Relaxed structures: NaSbO3/AgTaO3 on NdGaO3(001)

Each layer is strained to the substrate's lattice, and an alloy is one ordered cell. In a superlattice, the layers' middles were held while the interfaces relaxed.

Bulk AgTaO3, strained in its (001) plane, started from a⁻a⁻c⁺ tilts (AgTaO3), relaxed in r2SCAN:
{"group": "Pnma", "cell": {"a": 5.47, "b": 7.941, "c": 5.47}, "sites": [["Ag", "4c", 0.009, 0.75, 0.5008], ["O", "4c", 0.009, 0.25, 0.0406], ["O", "8d", 0.2036, 0.0206, 0.7034], ["Ta", "4a", 0, 0, 0]]}

Bulk AgTaO3, strained in its (001) plane, started from a⁻a⁻c⁻ tilts (AgTaO3), relaxed in r2SCAN:
{"group": "C2/c", "cell": {"a": 9.569, "b": 5.47, "c": 5.47, "beta": 123.91}, "sites": [["Ag", "4e", 0, 0.2465, 0.25], ["O", "4e", 0, 0.2084, 0.75], ["O", "8f", 0.2293, 0.454, 0.2756], ["Ta", "4c", 0.25, 0.25, 0]]}

A superlattice of the two layers (11 Ag, 13 Na, 72 O, 13 Sb and 11 Ta atoms), relaxed in r2SCAN:
120
Lattice="5.47 0 0 0 5.47 0 0 0 46.7273" pbc="T T T"
Ta 0.003 0.01 0.027
Sb 2.733 2.741 0.023
O 3.861 1.134 0.254
O 4.332 3.864 0.252
O 0.284 0.054 2
Ag 5.456 2.667 1.994
O 2.42 2.801 1.986
Ag 2.731 5.415 2
O 3.871 1.142 3.791
O 4.337 3.876 3.792
Ta 0.008 0.003 3.978
Ta 2.733 2.738 3.972
O 1.126 1.614 4.172
O 1.612 4.349 4.171
Ag 2.743 0.054 5.96
O 2.968 2.686 5.951
Ag 5.463 2.789 5.959
O 5.234 5.42 5.962
O 1.113 1.621 7.778
O 1.622 4.356 7.778
Ta 0 0 7.941
Ta 2.735 2.735 7.941
O 3.848 1.114 8.105
O 4.357 3.849 8.105
O 0.222 0.049 9.927
Ag 0.004 2.686 9.927
O 2.513 2.784 9.927
Ag 2.731 5.421 9.927
O 3.848 1.114 11.748
O 4.357 3.849 11.748
Ta 0 0 11.912
Ta 2.735 2.735 11.912
O 1.113 1.621 12.076
O 1.622 4.356 12.076
Ag 2.739 0.049 13.897
O 2.957 2.686 13.897
Ag 5.466 2.784 13.897
O 5.248 5.421 13.897
O 1.115 1.62 15.698
O 1.617 4.354 15.713
Ta 0.001 0.002 15.884
Ta 2.732 2.735 15.88
O 3.853 1.124 16.052
O 4.346 3.861 16.062
O 0.25 0.073 17.867
Ag 0.008 2.675 17.865
O 2.471 2.774 17.866
Ag 2.726 5.427 17.87
O 4.345 3.858 19.603
O 3.855 1.115 19.675
Ta 5.449 0.019 19.847
Ta 2.73 2.77 19.84
O 1.182 1.545 20.075
O 1.6 4.324 20.06
Na 2.713 0.168 21.785
O 3.086 2.689 21.806
Ag 0.012 2.824 21.788
O 5.105 5.376 21.81
O 1.14 1.6 23.424
O 1.654 4.377 23.457
Sb 0.007 5.457 23.748
Sb 2.745 2.743 23.751
O 3.868 1.136 24.047
O 4.34 3.881 24.119
O 0.471 0.133 25.667
Na 5.437 2.534 25.674
O 2.263 2.842 25.666
Na 2.772 5.284 25.653
O 3.864 1.138 27.237
O 4.343 3.871 27.241
Sb 0 0 27.582
Sb 2.737 2.735 27.582
O 1.131 1.596 27.926
O 1.606 4.331 27.92
Na 2.694 0.196 29.495
O 3.217 2.613 29.497
Na 0.041 2.932 29.497
O 4.99 5.347 29.497
O 1.131 1.595 31.067
O 1.604 4.33 31.067
Sb 0 0 31.411
Sb 2.735 2.735 31.411
O 3.866 1.14 31.756
O 4.339 3.875 31.756
O 0.482 0.122 33.326
Na 5.429 2.538 33.326
O 2.253 2.857 33.326
Na 2.776 5.273 33.326
O 3.866 1.14 34.896
O 4.339 3.875 34.896
Sb 0 0 35.24
Sb 2.735 2.735 35.24
O 1.131 1.595 35.585
O 1.604 4.33 35.585
Na 2.694 0.197 37.155
O 3.217 2.613 37.155
Na 0.041 2.932 37.155
O 4.988 5.348 37.155
O 1.131 1.595 38.726
O 1.604 4.33 38.725
Sb 0 0 39.069
Sb 2.735 2.735 39.07
O 3.866 1.14 39.415
O 4.34 3.875 39.415
O 0.48 0.12 40.983
Na 5.43 2.54 40.99
O 2.257 2.86 40.985
Na 2.775 5.273 40.987
O 3.859 1.133 42.567
O 4.343 3.868 42.574
Sb 2.732 2.732 42.902
Sb 0.001 5.468 42.896
O 1.124 1.603 43.237
O 1.609 4.335 43.246
Na 2.722 0.168 44.832
O 3.185 2.624 44.82
Na 0.029 2.908 44.831
O 5.079 5.394 44.819
O 1.167 1.564 46.467
O 1.569 4.295 46.461
